Relaxed crystal structures

Sc3ZrC2 (R-3m), relaxed in r2SCAN:
{"group": "R-3m", "cell": {"a": 6.654, "c": 16.432}, "sites": [["Sc", "18h", 0.157, -0.157, 0.0838], ["Zr", "6c", 0, 0, 0.2401], ["C", "3a", 0, 0, 0], ["C", "9d", 0.5, 0, 0.5]]}

ScZr3C2 (P-3m1), relaxed in r2SCAN:
{"group": "P-3m1", "cell": {"a": 6.656, "c": 16.365}, "sites": [["Sc", "6i", 0.1569, -0.1569, 0.0846], ["Zr", "6i", 0.8245, 0.1755, 0.4186], ["Zr", "6i", 0.4917, 0.5083, 0.7509], ["Zr", "2c", 0, 0, 0.2425], ["Zr", "2d", "1/3", "2/3", 0.4237], ["Zr", "2d", "1/3", "2/3", 0.9079], ["C", "1a", 0, 0, 0], ["C", "2d", "1/3", "2/3", 0.6664], ["C", "3f", 0.5, 0, 0.5], ["C", "6i", 0.1677, 0.8323, 0.833]]}

ScZr3C2 (P-3m1), relaxed in r2SCAN:
{"group": "P-3m1", "cell": {"a": 6.675, "c": 21.651}, "sites": [["Sc", "6i", 0.1612, 0.8388, 0.0596], ["Sc", "2d", "1/3", "2/3", 0.9359], ["Zr", "6i", 0.8347, 0.1653, 0.1918], ["Zr", "2d", "1/3", "2/3", 0.1924], ["Zr", "6i", 0.5047, 0.4953, 0.3105], ["Zr", "2c", 0, 0, 0.3124], ["Zr", "6i", 0.1581, 0.8419, 0.4352], ["Zr", "2d", "1/3", "2/3", 0.5684], ["C", "1a", 0, 0, 0], ["C", "6i", 0.1676, 0.8324, 0.2471], ["C", "2d", "1/3", "2/3", 0.7514], ["C", "6i", 0.8328, 0.1672, 0.3773], ["C", "1b", 0, 0, 0.5]]}

ScZr3C2 (P2/m), relaxed in r2SCAN:
{"group": "P2/m", "cell": {"a": 6.664, "b": 13.324, "c": 9.427, "beta": 90.03}, "sites": [["Sc", "4o", 0.24, 0.1218, 0.0085], ["Sc", "2m", 0.0137, 0, 0.2424], ["Sc", "2m", 0.4827, 0, 0.2534], ["Zr", "4o", 0.2477, 0.3823, 0.0054], ["Zr", "4o", 0.0136, 0.2501, 0.2562], ["Zr", "4o", 0.489, 0.2504, 0.2577], ["Zr", "2n", 0.0144, 0.5, 0.2521], ["Zr", "2n", 0.4869, 0.5, 0.2417], ["Zr", "4o", 0.2503, 0.1313, 0.4924], ["Zr", "4o", 0.2428, 0.3714, 0.4929], ["C", "1a", 0, 0, 0], ["C", "1b", 0, 0.5, 0], ["C", "1e", 0.5, 0.5, 0], ["C", "4o", 0.2519, 0.1256, 0.248], ["C", "4o", 0.2514, 0.3738, 0.2488], ["C", "2k", 0, 0.2478, 0.5], ["C", "2l", 0.5, 0.2485, 0.5], ["C", "1f", 0, 0.5, 0.5]]}

ScZr3C2 (R-3m), relaxed in r2SCAN:
{"group": "R-3m", "cell": {"a": 3.34, "c": 64.929}, "sites": [["Sc", "6c", 0, 0, 0.3145], ["Zr", "6c", 0, 0, 0.0645], ["Zr", "6c", 0, 0, 0.1859], ["Zr", "6c", 0, 0, 0.4363], ["C", "3a", 0, 0, 0], ["C", "6c", 0, 0, 0.2497], ["C", "3b", 0, 0, 0.5]]}

Sc3HfC2 (P-3m1), relaxed in r2SCAN:
{"group": "P-3m1", "cell": {"a": 3.317, "c": 43.324}, "sites": [["Sc", "1a", 0, 0, 0], ["Sc", "2d", "1/3", "2/3", 0.9423], ["Sc", "2d", "1/3", "2/3", 0.127], ["Sc", "2d", "1/3", "2/3", 0.8128], ["Sc", "2d", "1/3", "2/3", 0.2548], ["Sc", "2d", "1/3", "2/3", 0.4333], ["Sc", "1b", 0, 0, 0.5], ["Hf", "2c", 0, 0, 0.3137], ["Hf", "2d", "1/3", "2/3", 0.6256], ["C", "2d", "1/3", "2/3", 0.0333], ["C", "2d", "1/3", "2/3", 0.7183], ["C", "2d", "1/3", "2/3", 0.3442], ["C", "2c", 0, 0, 0.4066]]}

Sc3MgC2 (P63/mmc), relaxed in r2SCAN:
{"group": "P6_3/mmc", "cell": {"a": 3.349, "c": 22.039}, "sites": [["Sc", "2a", 0, 0, 0], ["Sc", "4f", "1/3", "2/3", 0.1128], ["Mg", "2b", 0, 0, 0.25], ["C", "4f", "1/3", "2/3", 0.5659]]}

Sc3HfC2 (P-3m1), relaxed in LDA:
{"group": "P-3m1", "cell": {"a": 3.256, "c": 42.093}, "sites": [["Sc", "1a", 0, 0, 0], ["Sc", "2d", "1/3", "2/3", 0.9412], ["Sc", "2d", "1/3", "2/3", 0.1255], ["Sc", "2d", "1/3", "2/3", 0.8148], ["Sc", "2d", "1/3", "2/3", 0.2521], ["Sc", "2d", "1/3", "2/3", 0.4333], ["Sc", "1b", 0, 0, 0.5], ["Hf", "2c", 0, 0, 0.312], ["Hf", "2d", "1/3", "2/3", 0.6264], ["C", "2d", "1/3", "2/3", 0.0336], ["C", "2d", "1/3", "2/3", 0.7206], ["C", "2d", "1/3", "2/3", 0.3429], ["C", "2c", 0, 0, 0.4063]]}

Sc3HfC2 (R-3m), relaxed in r2SCAN:
{"group": "R-3m", "cell": {"a": 3.307, "c": 194.946}, "sites": [["Sc", "6c", 0, 0, 0.3404], ["Sc", "6c", 0, 0, 0.02], ["Sc", "6c", 0, 0, 0.2981], ["Sc", "6c", 0, 0, 0.0486], ["Sc", "6c", 0, 0, 0.2697], ["Sc", "6c", 0, 0, 0.2299], ["Sc", "6c", 0, 0, 0.4517], ["Sc", "6c", 0, 0, 0.2015], ["Sc", "6c", 0, 0, 0.4801], ["Hf", "6c", 0, 0, 0.4101], ["Hf", "6c", 0, 0, 0.0903], ["Hf", "6c", 0, 0, 0.1599], ["C", "3a", 0, 0, 0], ["C", "6c", 0, 0, 0.3188], ["C", "6c", 0, 0, 0.0696], ["C", "6c", 0, 0, 0.2498], ["C", "6c", 0, 0, 0.4307], ["C", "6c", 0, 0, 0.1806], ["C", "3b", 0, 0, 0.5]]}

Sc3HfC2 (R-3m), relaxed in r2SCAN:
{"group": "R-3m", "cell": {"a": 3.316, "c": 32.54}, "sites": [["Sc", "3a", 0, 0, 0], ["Sc", "6c", 0, 0, 0.2447], ["Hf", "3b", 0, 0, 0.5], ["C", "6c", 0, 0, 0.1247]]}

Sc3HfC2 (P3m1), relaxed in r2SCAN:
{"group": "P3m1", "cell": {"a": 3.308, "c": 21.786}, "sites": [["Sc", "1a", 0, 0, 0], ["Sc", "1a", 0, 0, 0.3553], ["Sc", "1c", "2/3", "1/3", 0.4994], ["Sc", "1b", "1/3", "2/3", 0.6124], ["Sc", "1a", 0, 0, 0.7461], ["Sc", "1b", "1/3", "2/3", 0.8659], ["Hf", "1c", "2/3", "1/3", 0.1173], ["Hf", "1b", "1/3", "2/3", 0.2381], ["C", "1b", "1/3", "2/3", 0.0534], ["C", "1a", 0, 0, 0.1777], ["C", "1c", "2/3", "1/3", 0.3022], ["C", "1a", 0, 0, 0.556]]}
